Relaxed point defects in NbS3ClSe2W2 (R3m)

Each is one defect in a periodic cell, named by the atoms that it adds and removes. Nearby atoms may have rearranged, and its site needn't be the most stable one. Unless it was free, the lattice is the bulk crystal's, which may come from another functional.

W in place of one Se atom (Cl9Nb9S27Se17W19, charge -2), relaxed in r2SCAN+rVV10:
81
Lattice="-4.8678 -8.4313 0 4.8678 -8.4313 0 1.6226 -4.684 19.0879" pbc="T T T"
Nb -4.858 -8.428 0.037
Nb 0.004 -11.256 0.116
Nb -1.652 -8.456 0.086
Nb 1.659 -8.452 0.103
Nb 0.003 -5.652 0.077
Nb 3.25 -5.65 0.105
Nb -3.231 -5.644 0.091
Nb -1.581 -2.806 0.087
Nb 1.594 -2.807 0.083
S 0.011 -13.142 1.67
S -1.624 -10.339 1.664
S 1.637 -10.342 1.668
S -3.273 -7.519 1.682
S 0.001 -7.53 1.663
S 3.29 -7.527 1.696
S -1.61 -4.695 1.66
S 1.623 -4.697 1.66
S 0.008 -1.834 1.68
W -0.007 -16.817 4.536
Se 0.001 -11.271 4.632
Se -1.595 -14.081 4.679
Se 1.596 -14.091 4.681
Se -3.234 -11.18 4.7
Se 3.238 -11.187 4.701
Se -1.655 -8.476 4.68
Se 1.649 -8.468 4.677
Se -0.001 -5.617 4.673
W 4.872 -10.155 6.34
W 1.57 -15.984 6.373
W 0.006 -13.084 6.374
W 3.241 -13.118 6.388
W -1.541 -10.341 6.378
W 1.542 -10.34 6.377
W -0.003 -7.49 6.368
W 3.287 -7.539 6.374
W 1.623 -4.68 6.384
S 1.625 -14.056 7.877
S -1.62 -14.05 7.879
S -3.234 -11.239 7.874
S 3.236 -11.241 7.869
S -1.609 -8.448 7.899
S 1.608 -8.449 7.894
S 0.002 -5.625 7.888
S -0.003 -16.853 7.984
S 0.002 -11.272 7.973
Se 1.623 -15.917 11.047
Se -0.002 -13.111 11.043
Se 3.247 -13.108 11.043
Se -1.622 -10.296 11.044
Se 1.623 -10.297 11.044
Se 0 -7.482 11.048
Se 3.243 -7.486 11.048
Se 1.622 -4.678 11.043
Se 4.868 -10.3 11.05
W 0.001 -16.858 12.743
W -1.625 -14.05 12.746
W 1.627 -14.049 12.745
W -3.238 -11.244 12.745
W 0.001 -11.238 12.741
W 3.243 -11.244 12.747
W -1.623 -8.43 12.743
W 1.626 -8.433 12.746
W 0.003 -5.613 12.749
S 1.621 -15.918 14.27
S 0 -13.106 14.267
S 3.245 -13.109 14.272
S -1.62 -10.297 14.268
S 1.62 -10.3 14.27
S 4.869 -10.298 14.266
S -0.001 -7.486 14.267
S 3.247 -7.489 14.27
S 1.623 -4.676 14.271
Cl -0.026 -14.983 17.43
Cl 3.265 -14.979 17.447
Cl -1.622 -12.151 17.41
Cl 4.865 -12.157 17.423
Cl 0.008 -9.358 17.45
Cl 3.235 -9.366 17.446
Cl 1.618 -6.528 17.381
Cl 1.622 -17.795 17.476
Cl 1.62 -12.197 17.45

W in place of one Se atom (Cl9Nb9S27Se17W19, charge +1, atomic moments summing to 0.9 μB), loosely relaxed in r2SCAN+rVV10:
81
Lattice="-4.8678 -8.4313 0 4.8678 -8.4313 0 1.6226 -4.684 19.0879" pbc="T T T"
Nb 0.004 -11.254 0.023
Nb -1.621 -8.442 0.029
Nb 1.629 -8.442 0.029
Nb -3.241 -5.633 0.029
Nb 0.004 -5.63 0.027
Nb 3.249 -5.632 0.029
Nb -1.615 -2.817 0.032
Nb 1.623 -2.817 0.033
Nb 0.004 -0.007 0.001
S 0.003 -13.12 1.605
S -1.617 -10.311 1.605
S 1.624 -10.312 1.605
S -3.264 -7.512 1.617
S 0.003 -7.5 1.607
S 3.27 -7.511 1.617
S -1.619 -4.69 1.608
S 1.625 -4.689 1.609
S 0.002 -1.847 1.624
W -0.043 -16.888 4.523
Se -1.586 -14.082 4.675
Se 1.606 -14.077 4.681
Se 0.002 -11.252 4.672
Se -3.241 -11.207 4.682
Se 3.245 -11.225 4.686
Se -1.667 -8.463 4.665
Se 1.678 -8.465 4.662
Se 0.006 -5.628 4.667
W 1.554 -15.976 6.378
W 0.007 -13.099 6.374
W 3.253 -13.123 6.373
W -1.604 -10.315 6.376
W 1.608 -10.321 6.377
W 4.87 -10.217 6.388
W 0.003 -7.495 6.352
W 3.304 -7.534 6.393
W 1.626 -4.688 6.367
S 1.62 -14.054 7.883
S -1.609 -14.045 7.889
S -3.23 -11.253 7.887
S 3.232 -11.255 7.888
S 0.001 -11.247 7.909
S 1.613 -8.45 7.887
S -1.615 -8.439 7.881
S 0.009 -5.638 7.879
S 0.004 -16.87 7.993
Se 1.623 -15.915 11.103
Se -0.001 -13.105 11.102
Se 3.244 -13.105 11.101
Se -1.624 -10.294 11.102
Se 1.622 -10.294 11.102
Se 4.867 -10.296 11.103
Se -0.001 -7.484 11.101
Se 3.243 -7.484 11.103
Se 1.622 -4.674 11.101
W 0.001 -16.859 12.795
W -1.622 -14.048 12.795
W 1.623 -14.049 12.795
W -3.244 -11.239 12.795
W 0.001 -11.238 12.795
W 3.245 -11.239 12.795
W -1.622 -8.428 12.795
W 1.623 -8.428 12.795
W 0.001 -5.617 12.794
S 1.621 -15.916 14.316
S -0.001 -13.105 14.316
S 3.244 -13.106 14.316
S -1.623 -10.295 14.316
S 1.621 -10.295 14.316
S 4.867 -10.295 14.316
S -0.001 -7.484 14.316
S 3.244 -7.485 14.315
S 1.621 -4.674 14.316
Cl 1.624 -17.803 17.411
Cl -0.002 -14.988 17.412
Cl 3.25 -14.987 17.412
Cl -1.615 -12.174 17.405
Cl 1.624 -12.177 17.414
Cl 4.863 -12.173 17.405
Cl 0.002 -9.365 17.416
Cl 3.246 -9.365 17.416
Cl 1.624 -6.563 17.407

W in place of one S atom (Cl9Nb9S26Se18W19, charge +2), relaxed in r2SCAN+rVV10:
81
Lattice="-4.8678 -8.4313 0 4.8678 -8.4313 0 1.6226 -4.684 19.0879" pbc="T T T"
Nb 0.001 -11.258 0.041
Nb -1.621 -8.451 0.043
Nb 1.625 -8.451 0.044
Nb -3.246 -5.637 0.041
Nb 0.002 -5.638 0.047
Nb 3.249 -5.637 0.042
Nb -1.623 -2.827 0.041
Nb 1.626 -2.827 0.042
Nb 0.001 -0.018 0.04
S 0.001 -13.124 1.622
S -1.622 -10.318 1.624
S 1.622 -10.318 1.623
S -3.246 -7.505 1.619
S 0 -7.509 1.624
S 3.246 -7.506 1.62
S -1.625 -4.693 1.624
S 1.625 -4.693 1.625
S 0 -1.886 1.62
Se 0.002 -16.863 4.688
Se -1.606 -14.052 4.732
Se 1.611 -14.054 4.734
Se -3.227 -11.241 4.723
Se 0.003 -11.249 4.692
Se 3.233 -11.24 4.726
Se -1.613 -8.446 4.726
Se 1.618 -8.447 4.727
Se 0.003 -5.631 4.729
W 0.001 -13.087 6.415
W 3.247 -13.112 6.416
W -1.59 -10.318 6.406
W 1.593 -10.318 6.408
W 4.871 -10.25 6.448
W 0.001 -7.489 6.428
W 1.623 -4.681 6.418
W 1.595 -15.952 6.458
W 3.271 -7.516 6.457
S -1.61 -14.041 7.946
S 1.616 -14.04 7.945
S -3.218 -11.233 7.937
S 0.002 -11.248 7.948
S 3.224 -11.236 7.937
S -1.622 -8.463 7.948
S 1.626 -8.461 7.949
S 0.003 -5.622 7.945
W 0.002 -16.884 8.161
Se 1.609 -15.918 11.014
Se -0.002 -13.097 11.021
Se 3.244 -13.102 11.02
Se -1.617 -10.294 11.02
Se 1.614 -10.294 11.02
Se 4.866 -10.271 11.011
Se -0.002 -7.481 11.021
Se 3.254 -7.486 11.015
Se 1.62 -4.67 11.02
W -0.001 -16.853 12.724
W -1.619 -14.042 12.707
W 1.619 -14.042 12.707
W -3.241 -11.231 12.704
W 0 -11.236 12.713
W 3.241 -11.231 12.704
W -1.623 -8.43 12.707
W 1.623 -8.43 12.708
W 0 -5.613 12.711
S 1.625 -15.91 14.231
S -0.001 -13.104 14.235
S 3.241 -13.098 14.229
S -1.625 -10.292 14.235
S 1.622 -10.292 14.235
S 4.866 -10.295 14.229
S -0.002 -7.486 14.231
S 3.24 -7.478 14.232
S 1.624 -4.666 14.23
Cl 1.62 -17.804 17.422
Cl -0.002 -14.995 17.423
Cl 3.245 -14.994 17.423
Cl -1.624 -12.185 17.425
Cl 1.622 -12.183 17.429
Cl 4.867 -12.184 17.426
Cl 0.001 -9.373 17.427
Cl 3.244 -9.373 17.427
Cl 1.622 -6.563 17.424

W in place of one S atom (Cl9Nb9S26Se18W19, charge -2, atomic moments summing to 1.6 μB), loosely relaxed in r2SCAN+rVV10:
81
Lattice="-4.8678 -8.4313 0 4.8678 -8.4313 0 1.6226 -4.684 19.0879" pbc="T T T"
Nb -1.597 -14.066 0.001
Nb 1.603 -14.066 0.004
Nb -3.225 -11.265 0.007
Nb 3.23 -11.266 0.008
Nb 0.003 -5.642 0.019
Nb 0.004 -0.029 0.004
S 0.002 -13.12 1.586
S -1.617 -10.323 1.59
S 1.62 -10.323 1.587
S -3.239 -7.513 1.582
S 0.005 -7.523 1.58
S 3.246 -7.513 1.58
S -1.627 -4.714 1.587
S 1.634 -4.714 1.586
S 0.002 -1.909 1.586
Se 0.001 -16.85 4.712
Se -1.621 -14.041 4.71
Se 1.623 -14.041 4.711
Se -3.244 -11.227 4.71
Se 0.001 -11.23 4.71
Se 3.246 -11.23 4.709
Se -1.622 -8.418 4.712
Se 1.624 -8.418 4.713
Se 0.001 -5.609 4.71
W 1.622 -15.908 6.408
W 0 -13.096 6.404
W 3.244 -13.096 6.403
W -1.621 -10.286 6.405
W 1.622 -10.289 6.404
W 4.865 -10.286 6.405
W -0.002 -7.475 6.407
W 3.246 -7.475 6.408
W 1.622 -4.663 6.402
S 0.001 -16.85 7.931
S -1.622 -14.033 7.925
S 1.624 -14.038 7.93
S -3.245 -11.227 7.927
S 0.001 -11.23 7.93
S 3.245 -11.229 7.93
S -1.623 -8.419 7.931
S 1.623 -8.421 7.925
S 0.001 -5.602 7.925
Se 0.073 -7.371 10.995
Se 3.168 -7.371 10.995
Se 1.619 -10.32 11.14
Se 1.619 -15.956 11.181
Se 0.049 -13.116 11.204
Se 3.193 -13.115 11.205
Se -1.624 -10.313 11.158
Se 4.863 -10.307 11.159
Se 1.619 -4.599 11.165
W -0.229 -16.796 12.761
W -1.643 -14.042 12.833
W -1.396 -8.372 12.755
W 1.622 -8.356 12.764
W 0.017 -5.612 12.833
W 1.621 -14.165 12.936
W -3.247 -11.218 12.903
W 0.001 -11.22 12.858
W 3.242 -11.217 12.857
W 1.621 -16.674 14.311
S 1.62 -10.236 14.333
S -0.004 -13.142 14.386
S 3.244 -13.141 14.386
S -1.623 -10.233 14.414
S 4.864 -10.234 14.418
S 0.075 -7.439 14.359
S 3.161 -7.435 14.361
S 1.62 -4.665 14.374
Cl 1.62 -17.753 17.299
Cl 0.009 -14.998 17.343
Cl 3.231 -14.998 17.341
Cl -1.632 -12.187 17.377
Cl 1.622 -12.181 17.385
Cl 4.878 -12.187 17.375
Cl -0.009 -9.376 17.383
Cl 3.252 -9.375 17.384
Cl 1.621 -6.569 17.391
Nb 1.623 -15.936 19.077
Nb 0.002 -13.145 19.084
Nb 3.251 -13.145 19.081

W in place of one S atom (Cl9Nb9S26Se18W19, charge +1, atomic moments summing to 0.9 μB), loosely relaxed in r2SCAN+rVV10:
81
Lattice="-4.8678 -8.4313 0 4.8678 -8.4313 0 1.6226 -4.684 19.0879" pbc="T T T"
Nb 0.002 -11.259 0.023
Nb -1.62 -8.45 0.023
Nb 1.624 -8.45 0.024
Nb -3.243 -5.638 0.023
Nb 0.002 -5.639 0.025
Nb 3.248 -5.638 0.023
Nb -1.621 -2.829 0.024
Nb 1.625 -2.828 0.024
Nb 0.002 -0.018 0.024
S 0.002 -13.129 1.607
S -1.621 -10.319 1.607
S 1.624 -10.319 1.608
S -3.243 -7.507 1.606
S 0.002 -7.508 1.608
S 3.246 -7.508 1.606
S -1.622 -4.698 1.609
S 1.625 -4.698 1.609
S 0.002 -1.888 1.607
Se 0.006 -16.87 4.692
Se 1.618 -14.051 4.747
Se -1.608 -14.046 4.742
Se -3.235 -11.249 4.741
Se -0.001 -11.245 4.712
Se 3.238 -11.249 4.747
Se 1.612 -8.45 4.735
Se -1.609 -8.439 4.732
Se 0.005 -5.629 4.75
W 1.596 -15.961 6.439
W 0.004 -13.092 6.431
W 3.247 -13.114 6.432
W -1.604 -10.31 6.422
W 1.602 -10.317 6.424
W 4.875 -10.236 6.446
W 0.002 -7.491 6.443
W 3.269 -7.519 6.433
W 1.626 -4.681 6.435
S -3.226 -11.218 7.948
S 3.231 -11.225 7.947
S -1.6 -14.056 7.956
S 1.61 -14.056 7.953
S -0.002 -11.243 7.955
S -1.642 -8.458 7.956
S 1.647 -8.46 7.958
S 0.004 -5.625 7.961
W -0.03 -16.851 8.236
Se 1.61 -15.918 11.022
Se -0.001 -13.098 11.022
Se 3.244 -13.102 11.023
Se -1.619 -10.294 11.022
Se 1.616 -10.294 11.022
Se 4.866 -10.272 11.018
Se -0.002 -7.481 11.024
Se 3.253 -7.486 11.024
Se 1.621 -4.67 11.023
W 0 -16.853 12.734
W -1.62 -14.041 12.714
W 1.619 -14.042 12.713
W -3.241 -11.231 12.711
W 0 -11.236 12.717
W 3.241 -11.232 12.711
W -1.622 -8.43 12.714
W 1.622 -8.43 12.715
W 0 -5.614 12.716
S 1.626 -15.909 14.24
S -0.001 -13.103 14.241
S 3.241 -13.099 14.236
S -1.624 -10.293 14.24
S 1.621 -10.293 14.24
S 4.866 -10.296 14.238
S -0.002 -7.485 14.238
S 3.239 -7.478 14.24
S 1.624 -4.667 14.236
Cl 1.621 -17.805 17.403
Cl -0.002 -14.995 17.404
Cl 3.245 -14.995 17.404
Cl -1.624 -12.185 17.405
Cl 1.622 -12.184 17.405
Cl 4.867 -12.185 17.406
Cl 0 -9.373 17.404
Cl 3.244 -9.373 17.405
Cl 1.622 -6.564 17.405

W in place of one S atom (Cl9Nb9S26Se18W19, charge -1, atomic moments summing to 0.8 μB), relaxed in r2SCAN+rVV10:
81
Lattice="-4.8678 -8.4313 0 4.8678 -8.4313 0 1.6226 -4.684 19.0879" pbc="T T T"
Nb -3.251 -5.64 0.001
Nb 0.003 -5.646 -0.001
Nb 3.256 -5.64 0
S 0.002 -13.131 1.584
S -1.619 -10.325 1.577
S 1.624 -10.324 1.576
S -3.239 -7.514 1.58
S 0.003 -7.517 1.576
S 3.245 -7.514 1.579
S -1.621 -4.706 1.581
S 1.626 -4.705 1.581
S 0.002 -1.894 1.581
Se 0.001 -16.848 4.72
Se -1.621 -14.039 4.717
Se 1.624 -14.041 4.718
Se -3.244 -11.226 4.718
Se 0.001 -11.229 4.718
Se 3.246 -11.229 4.718
Se -1.622 -8.417 4.72
Se 1.623 -8.418 4.72
Se 0.001 -5.608 4.717
W 1.622 -15.906 6.414
W 0 -13.096 6.409
W 3.244 -13.095 6.41
W -1.622 -10.285 6.411
W 1.622 -10.288 6.41
W 4.866 -10.285 6.411
W -0.001 -7.474 6.413
W 3.246 -7.474 6.413
W 1.622 -4.662 6.408
S 0.001 -16.849 7.936
S -1.622 -14.032 7.93
S 1.623 -14.037 7.936
S -3.245 -11.226 7.932
S 0.001 -11.229 7.935
S 3.246 -11.229 7.935
S -1.622 -8.418 7.936
S 1.623 -8.421 7.931
S 0.001 -5.601 7.93
Se 0.079 -7.37 10.993
Se 3.162 -7.369 10.995
Se 1.619 -10.326 11.138
Se 1.619 -15.963 11.181
Se 0.041 -13.12 11.203
Se 3.2 -13.121 11.205
Se -1.618 -10.313 11.151
Se 4.855 -10.308 11.151
Se 1.619 -4.587 11.161
W -1.38 -8.375 12.747
W -0.244 -16.801 12.752
W -1.658 -14.034 12.834
W 1.621 -8.367 12.763
W 0.033 -5.606 12.833
W 1.62 -14.161 12.928
W -3.248 -11.206 12.899
W 0.005 -11.228 12.857
W 3.238 -11.226 12.856
W 1.623 -16.646 14.261
S 1.62 -10.242 14.336
S -0.009 -13.148 14.384
S 3.249 -13.148 14.384
S -1.615 -10.221 14.408
S 4.853 -10.22 14.41
S 0.077 -7.438 14.359
S 3.16 -7.435 14.36
S 1.62 -4.646 14.382
Cl 1.622 -17.792 17.339
Cl 0.002 -15.005 17.359
Cl 3.242 -15.006 17.36
Cl -1.626 -12.189 17.378
Cl 1.623 -12.188 17.374
Cl 4.872 -12.189 17.377
Cl -0.001 -9.38 17.381
Cl 3.246 -9.38 17.38
Cl 1.623 -6.566 17.385
Nb 1.625 -15.952 19.081
Nb 0.004 -13.14 19.078
Nb 3.247 -13.14 19.078
Nb 0.002 -7.519 19.084
Nb 3.25 -7.518 19.083
Nb 1.626 -4.706 19.086

W in place of one Cl atom (Cl8Nb9S27Se18W19, charge +1), loosely relaxed in r2SCAN+rVV10:
81
Lattice="-4.8678 -8.4313 0 4.8678 -8.4313 0 1.6226 -4.684 19.0879" pbc="T T T"
S -0.037 -13.128 1.507
S -1.654 -10.339 1.504
S 1.623 -10.304 1.518
S 0.016 -7.452 1.518
S 3.23 -7.453 1.517
S -1.587 -4.697 1.504
S 1.624 -4.689 1.512
S 0.031 -1.905 1.5
S -3.245 -7.495 1.593
Se 0.001 -16.864 4.731
Se -1.621 -14.052 4.73
Se 1.624 -14.051 4.73
Se -3.244 -11.242 4.731
Se 0 -11.243 4.728
Se 3.248 -11.243 4.729
Se -1.621 -8.433 4.73
Se 1.624 -8.431 4.728
Se 0.001 -5.62 4.729
W 1.622 -15.919 6.421
W -0.001 -13.108 6.423
W 3.245 -13.109 6.423
W -1.623 -10.299 6.423
W 1.622 -10.298 6.42
W 4.868 -10.299 6.423
W 0 -7.487 6.421
W 3.245 -7.487 6.422
W 1.622 -4.678 6.422
S 0.001 -16.861 7.944
S -1.621 -14.051 7.945
S 1.624 -14.052 7.944
S -3.244 -11.241 7.945
S 0.002 -11.241 7.944
S 3.245 -11.241 7.944
S -1.621 -8.43 7.944
S 1.623 -8.431 7.943
S 0.001 -5.621 7.944
Se 0.001 -13.115 11.149
Se 1.62 -10.302 11.138
Se 4.865 -10.301 11.138
Se 3.243 -7.49 11.139
Se 1.616 -4.684 11.149
Se 1.628 -15.92 11.155
Se 3.243 -13.122 11.155
Se -1.625 -10.298 11.15
Se -0.01 -7.488 11.156
W -0.002 -16.866 12.836
W -1.623 -14.055 12.839
W -3.248 -11.245 12.838
W 0.001 -11.246 12.838
W 3.244 -11.245 12.835
W 1.622 -8.435 12.836
W 1.617 -14.055 12.857
W -1.623 -8.44 12.859
W 0.004 -5.624 12.858
S 1.613 -15.927 14.364
S -0.027 -13.098 14.377
S 3.242 -13.105 14.364
S -1.625 -10.334 14.377
S 1.623 -10.301 14.351
S 4.862 -10.301 14.351
S 0.004 -7.495 14.364
S 3.243 -7.493 14.352
S 1.645 -4.666 14.377
Cl 1.614 -17.782 17.308
Cl 0.006 -14.995 17.311
Cl 3.245 -14.987 17.344
W -1.621 -12.184 17.25
Cl 1.633 -12.176 17.324
Cl 4.855 -12.176 17.321
Cl 0.007 -9.352 17.306
Cl 3.245 -9.369 17.294
Cl 1.615 -6.564 17.307
Nb 1.612 -15.942 19.035
Nb -3.216 -13.097 19.024
Nb -0.023 -13.101 19.025
Nb 3.247 -13.118 19.031
Nb -1.623 -10.364 19.02
Nb 1.644 -10.298 19.021
Nb 4.85 -10.299 19.021
Nb 0.016 -7.512 19.036
Nb 3.246 -7.531 19.013

Se in place of one Nb atom (Cl9Nb8S27Se19W18, charge +1), loosely relaxed in r2SCAN+rVV10:
81
Lattice="-4.8678 -8.4313 0 4.8678 -8.4313 0 1.6226 -4.684 19.0879" pbc="T T T"
Se 0.01 -16.363 0.514
S -1.631 -10.331 1.531
S 1.631 -10.325 1.531
S -0.001 -13.136 1.553
S -0.003 -7.479 1.639
S -1.619 -4.738 1.562
S 1.611 -4.73 1.564
S -0.006 -2.029 1.578
S -3.056 -7.456 1.7
S 3.065 -7.444 1.701
Se 0.005 -16.865 4.742
Se -1.618 -14.05 4.747
Se 1.628 -14.05 4.747
Se -3.24 -11.246 4.74
Se 0.005 -11.245 4.743
Se 3.25 -11.246 4.74
Se -1.616 -8.436 4.748
Se 1.626 -8.436 4.749
Se 0.004 -5.62 4.746
W 1.626 -15.92 6.435
W 0.004 -13.109 6.438
W 3.25 -13.109 6.437
W -1.62 -10.302 6.436
W 1.627 -10.302 6.436
W 4.871 -10.302 6.431
W 0.003 -7.488 6.436
W 3.249 -7.489 6.435
W 1.625 -4.678 6.437
S 0.005 -16.865 7.95
S -1.618 -14.053 7.953
S 1.628 -14.053 7.953
S -3.242 -11.242 7.953
S 0.005 -11.242 7.954
S 3.252 -11.242 7.953
S -1.618 -8.432 7.952
S 1.628 -8.432 7.952
S 0.005 -5.621 7.955
Se 1.619 -15.914 11.063
Se -0.004 -13.101 11.064
Se 3.243 -13.101 11.064
Se -1.626 -10.293 11.066
Se 1.619 -10.292 11.067
Se 4.864 -10.292 11.066
Se -0.003 -7.481 11.064
Se 3.242 -7.481 11.065
Se 1.619 -4.67 11.065
W -0.002 -16.856 12.755
W -1.626 -14.046 12.756
W 1.621 -14.047 12.752
W -3.247 -11.237 12.757
W -0.002 -11.237 12.757
W 3.244 -11.236 12.757
W -1.624 -8.425 12.755
W 1.621 -8.424 12.756
W 0 -5.615 12.755
S 1.619 -15.913 14.274
S -0.002 -13.107 14.271
S 3.241 -13.106 14.271
S -1.627 -10.291 14.275
S 1.619 -10.291 14.273
S 4.865 -10.292 14.275
S -0.004 -7.482 14.275
S 3.242 -7.482 14.275
S 1.619 -4.672 14.278
Cl -1.473 -12.174 17.328
Cl 1.619 -12.175 17.277
Cl 0.003 -9.395 17.342
Cl 3.236 -9.394 17.345
Cl 1.619 -17.863 17.363
Cl -0.017 -15.033 17.376
Cl 3.259 -15.026 17.379
Cl 4.72 -12.178 17.351
Cl 1.619 -6.615 17.425
Nb 1.624 -15.974 19.05
Nb 0.13 -13.134 19.044
Nb 3.107 -13.123 19.049
Nb 1.621 -10.351 19.041
Nb -1.584 -10.33 19.06
Nb 4.828 -10.322 19.066
Nb 0.019 -7.579 19.083
Nb 3.229 -7.575 19.08

Se in place of one Nb atom (Cl9Nb8S27Se19W18, charge -1), loosely relaxed in r2SCAN+rVV10:
81
Lattice="-4.8678 -8.4313 0 4.8678 -8.4313 0 1.6226 -4.684 19.0879" pbc="T T T"
Nb 0.002 -11.268 0.004
Nb -3.211 -5.618 0
Nb 3.218 -5.621 0.001
Se 0.016 -16.821 0.694
S 0 -13.13 1.58
S -1.621 -10.317 1.57
S 1.62 -10.318 1.572
S -0.001 -7.485 1.577
S -1.611 -4.691 1.609
S 1.609 -4.691 1.602
S -3.06 -7.398 1.709
S 3.062 -7.401 1.709
S -0.001 -2.055 1.678
Se 0.001 -16.863 4.708
Se -1.622 -14.047 4.711
Se 1.625 -14.047 4.711
Se -3.242 -11.244 4.71
Se 0.001 -11.242 4.707
Se 3.245 -11.244 4.71
Se -1.618 -8.435 4.712
Se 1.62 -8.435 4.712
Se 0.001 -5.62 4.706
W 1.624 -15.919 6.401
W 0 -13.108 6.405
W 3.246 -13.11 6.405
W -1.622 -10.3 6.406
W 1.622 -10.3 6.405
W 4.868 -10.301 6.401
W 0 -7.488 6.404
W 3.243 -7.487 6.4
W 1.622 -4.678 6.405
S 0.001 -16.861 7.919
S -1.622 -14.052 7.924
S 1.624 -14.052 7.924
S -3.245 -11.241 7.924
S 0.001 -11.241 7.926
S 3.248 -11.241 7.924
S -1.622 -8.43 7.924
S 1.625 -8.43 7.924
S 0.002 -5.621 7.925
Se 1.621 -15.92 11.065
Se -0.003 -13.108 11.067
Se 3.245 -13.108 11.067
Se -1.624 -10.3 11.067
Se 1.621 -10.298 11.07
Se 4.866 -10.3 11.067
Se 0 -7.488 11.067
Se 3.242 -7.488 11.067
Se 1.621 -4.677 11.067
W 0 -16.863 12.758
W -1.624 -14.051 12.761
W 1.623 -14.052 12.757
W -3.246 -11.243 12.761
W -0.001 -11.242 12.762
W 3.246 -11.242 12.762
W -1.622 -8.431 12.758
W 1.622 -8.431 12.762
W 0.001 -5.62 12.761
S 1.621 -15.92 14.28
S 0 -13.112 14.28
S 3.242 -13.112 14.28
S -1.625 -10.297 14.28
S 1.621 -10.3 14.282
S 4.867 -10.297 14.281
S -0.004 -7.488 14.281
S 3.245 -7.488 14.282
S 1.621 -4.678 14.286
Cl -1.535 -12.138 17.348
Cl 0.006 -9.369 17.34
Cl 3.239 -9.371 17.348
Cl 1.62 -17.82 17.385
Cl 0.001 -14.992 17.385
Cl 3.242 -14.99 17.386
Cl 1.623 -12.18 17.381
Cl 4.787 -12.142 17.359
Cl 1.623 -6.645 17.356
Nb 0.016 -13.119 19.083
Nb 3.232 -13.121 19.086
Nb 1.623 -10.308 19.075
Nb -0.003 -7.539 19.085
Nb 3.249 -7.537 19.084

Se in place of one W atom (Cl9Nb9S27Se19W17, charge -2), loosely relaxed in r2SCAN+rVV10:
81
Lattice="-4.8678 -8.4313 0 4.8678 -8.4313 0 1.6226 -4.684 19.0879" pbc="T T T"
S 0.005 -13.128 1.563
S -1.621 -10.325 1.562
S 1.628 -10.313 1.564
S -3.246 -7.509 1.559
S 0.003 -7.511 1.56
S 3.248 -7.503 1.569
S -1.621 -4.694 1.558
S 1.623 -4.697 1.562
S -0.002 -1.88 1.562
Se 0.001 -16.861 4.713
Se -1.622 -14.051 4.715
Se 1.626 -14.052 4.714
Se -3.245 -11.242 4.713
Se 0.001 -11.241 4.713
Se 3.248 -11.243 4.713
Se -1.622 -8.431 4.715
Se 1.624 -8.431 4.715
Se 0.001 -5.62 4.715
W 1.621 -15.92 6.408
W 0.001 -13.108 6.407
W 3.246 -13.107 6.41
W -1.624 -10.301 6.405
W 1.624 -10.301 6.405
W 4.868 -10.297 6.409
W 0 -7.487 6.408
W 3.246 -7.488 6.408
W 1.621 -4.675 6.409
S 0.001 -16.862 7.933
S 1.624 -14.051 7.931
S -1.62 -14.049 7.93
S -3.246 -11.237 7.934
S 0.001 -11.241 7.932
S 3.248 -11.238 7.934
S -1.622 -8.432 7.928
S 1.624 -8.433 7.929
S 0.002 -5.618 7.93
Se 1.738 -15.909 11.07
Se -0.003 -13.134 11.125
Se 3.261 -13.093 11.075
Se 4.871 -10.375 11.072
Se -1.625 -10.316 11.134
Se 1.631 -10.311 11.136
Se -0.007 -7.461 11.074
Se 3.118 -7.476 11.073
Se 1.604 -4.661 11.086
W -1.703 -14.033 12.812
W 1.707 -14.023 12.81
W -3.243 -11.285 12.811
W 0.005 -11.255 12.814
W 3.247 -11.293 12.81
W -1.534 -8.423 12.813
W 1.529 -8.417 12.815
W -0.007 -5.605 12.795
Se -0.004 -16.193 12.863
S -0.002 -13.131 14.325
S 4.871 -10.363 14.32
S -1.626 -10.308 14.308
S 1.63 -10.305 14.306
S 1.799 -15.884 14.399
S 3.269 -13.107 14.365
S 3.055 -7.453 14.4
S -0.008 -7.45 14.358
S 1.594 -4.675 14.354
Cl -1.628 -12.179 17.348
Cl 4.866 -12.169 17.344
Cl 1.622 -17.801 17.363
Cl -0.002 -14.993 17.358
Cl 3.252 -14.981 17.355
Cl 1.624 -12.181 17.353
Cl -0.001 -9.37 17.351
Cl 3.244 -9.371 17.361
Cl 1.612 -6.55 17.351
Nb 1.633 -15.937 19.073
Nb 0 -13.133 19.067
Nb 3.26 -13.125 19.064
Nb -1.619 -10.322 19.062
Nb 1.624 -10.322 19.064
Nb 4.871 -10.322 19.069
Nb 0.003 -7.503 19.06
Nb 3.238 -7.506 19.071
Nb 1.614 -4.692 19.059
